Relaxed surfaces of Pd6Ir3Te18Cs (P-31m)

Miller indices refer to the conventional cell with roughly a = 7.0 Å, c = 34.8 Å. A slab's termination, or an adsorbate's site, needn't be the most stable one. Unless it was free, the lattice is the bulk crystal's, which may come from another functional.

A (0001) slab (2 Cs, 6 Ir, 12 Pd and 36 Te atoms), relaxed in r2SCAN:
56
Lattice="6.9797 0 0 -3.4898 6.0446 0 0 0 50.9756" pbc="T T F"
Cs 3.49 2.015 8.144
Te -1.109 2.014 10.835
Te 2.301 4.077 10.835
Te -1.191 5.998 10.835
Ir 3.49 2.015 12.139
Ir 0 0 12.212
Ir 0 4.03 12.21
Te 4.64 0.02 13.476
Te 1.187 2.016 13.476
Te 4.642 4.008 13.476
Te 2.329 0.005 16.15
Te 5.811 2.015 16.15
Te 2.329 4.026 16.15
Pd 0 0 17.527
Pd 3.49 2.015 17.531
Pd 0 4.03 17.526
Te 1.162 2.015 18.907
Te -2.326 4.031 18.907
Te 1.164 6.043 18.907
Te 2.327 0 21.449
Te -1.164 2.015 21.449
Te 2.327 4.029 21.449
Pd 0 0 22.836
Pd 3.49 2.015 22.836
Pd 0 4.03 22.835
Te 4.653 0 24.232
Te 1.163 2.015 24.232
Te -2.326 4.03 24.232
Te 2.327 0 26.744
Te -1.164 2.015 26.744
Te 2.327 4.029 26.744
Pd 0 0 28.14
Pd 3.49 2.015 28.141
Pd 0 4.03 28.14
Te 4.653 0 29.526
Te 1.163 2.015 29.526
Te -2.326 4.03 29.526
Te 2.326 0.001 32.068
Te 5.815 2.014 32.068
Te 2.328 4.03 32.068
Pd 0 0 33.449
Pd 3.49 2.015 33.449
Pd 0 4.03 33.445
Te 1.16 2.019 34.825
Te -2.322 4.03 34.825
Te 1.161 6.04 34.825
Te -1.152 2.036 37.5
Te 2.302 4.029 37.5
Te -1.151 6.024 37.5
Ir 0 0 38.764
Ir 3.49 2.015 38.766
Ir 0 4.03 38.837
Te 4.681 0.046 40.141
Te 1.189 1.968 40.141
Te 4.599 4.031 40.141
Cs 0 4.03 42.831

A (0001) slab with OH added as an adsorbate (2 Cs, 1 H, 6 Ir, 1 O, 12 Pd and 36 Te atoms), relaxed in r2SCAN with the first 28 atoms held:
58
Lattice="6.9797 0 0 -3.4898 6.0446 0 0 0 50.9756" pbc="T T F"
Cs 3.49 2.015 6.894
Te -1.109 2.014 9.585
Te 2.301 4.077 9.585
Te -1.191 5.998 9.585
Ir 3.49 2.015 10.889
Ir 0 0 10.962
Ir 0 4.03 10.96
Te 4.64 0.02 12.226
Te 1.187 2.016 12.226
Te 4.642 4.008 12.226
Te 2.329 0.005 14.9
Te 5.811 2.015 14.9
Te 2.329 4.026 14.9
Pd 0 0 16.277
Pd 3.49 2.015 16.281
Pd 0 4.03 16.276
Te 1.162 2.015 17.657
Te -2.326 4.031 17.657
Te 1.164 6.043 17.657
Te 2.327 0 20.199
Te -1.164 2.015 20.199
Te 2.327 4.029 20.199
Pd 0 0 21.586
Pd 3.49 2.015 21.586
Pd 0 4.03 21.585
Te 4.653 0 22.982
Te 1.163 2.015 22.982
Te -2.326 4.03 22.982
Te 2.335 0.002 25.446
Te -1.154 2.015 25.445
Te 2.334 4.031 25.447
Pd 3.497 2.015 26.85
Pd 0.008 4.03 26.849
Pd 0.007 0.002 26.851
Te 4.659 0 28.239
Te 1.17 2.015 28.239
Te -2.32 4.029 28.236
Te 2.338 0.005 30.746
Te -1.152 2.016 30.745
Te 2.337 4.033 30.747
Pd 0.011 0.004 32.137
Pd 3.5 2.016 32.138
Pd 0.013 4.032 32.137
Te 4.663 0.002 33.501
Te 1.174 2.018 33.502
Te -2.315 4.032 33.5
Te 2.389 0.002 36.21
Te -1.128 2.039 36.223
Te 2.297 4.017 36.209
Ir 0.022 0 37.512
Ir 3.494 2.007 37.567
Ir 0.053 4.04 37.635
Te 4.635 4.046 38.637
Te 4.724 0.047 38.916
Te 1.2 1.952 38.909
H 3.823 5.207 40.704
O 4.326 4.381 40.751
Cs 0.038 4.009 41.641

A (0001) slab with O2H added as an adsorbate (2 Cs, 1 H, 6 Ir, 2 O, 12 Pd and 36 Te atoms), relaxed in r2SCAN with the first 28 atoms held:
59
Lattice="6.9797 0 0 -3.4898 6.0446 0 0 0 50.9756" pbc="T T F"
Cs 3.49 2.015 6.894
Te -1.109 2.014 9.585
Te 2.301 4.077 9.585
Te -1.191 5.998 9.585
Ir 3.49 2.015 10.889
Ir 0 0 10.962
Ir 0 4.03 10.96
Te 4.64 0.02 12.226
Te 1.187 2.016 12.226
Te 4.642 4.008 12.226
Te 2.329 0.005 14.9
Te 5.811 2.015 14.9
Te 2.329 4.026 14.9
Pd 0 0 16.277
Pd 3.49 2.015 16.281
Pd 0 4.03 16.276
Te 1.162 2.015 17.657
Te -2.326 4.031 17.657
Te 1.164 6.043 17.657
Te 2.327 0 20.199
Te -1.164 2.015 20.199
Te 2.327 4.029 20.199
Pd 0 0 21.586
Pd 3.49 2.015 21.586
Pd 0 4.03 21.585
Te 4.653 0 22.982
Te 1.163 2.015 22.982
Te -2.326 4.03 22.982
Te -1.166 6.043 25.45
Te 5.815 2.014 25.451
Te 2.325 4.027 25.45
Pd 3.487 2.013 26.855
Pd -0.002 4.027 26.854
Pd 3.489 6.042 26.855
Te 1.161 2.012 28.244
Te 4.651 4.027 28.243
Te 1.161 6.041 28.241
Te 2.323 0.004 30.754
Te -1.165 2.019 30.756
Te 2.326 4.031 30.754
Pd -0.001 0.003 32.146
Pd 3.486 2.02 32.146
Pd -0.003 4.032 32.146
Te 4.65 0.003 33.51
Te 1.16 2.018 33.51
Te 4.65 4.033 33.51
Te -1.138 2.061 36.207
Te 2.315 4.015 36.217
Te -1.167 6.031 36.222
Ir 0.005 0.01 37.552
Ir 3.49 2.039 37.554
Ir -0.007 4.006 37.624
Te 4.665 0.041 38.635
Te 1.19 1.975 38.913
Te 4.62 4.036 38.904
H 3.179 5.64 40.653
O 4.926 0.421 40.791
O 2.475 5.588 41.331
Cs 0.009 3.988 41.718
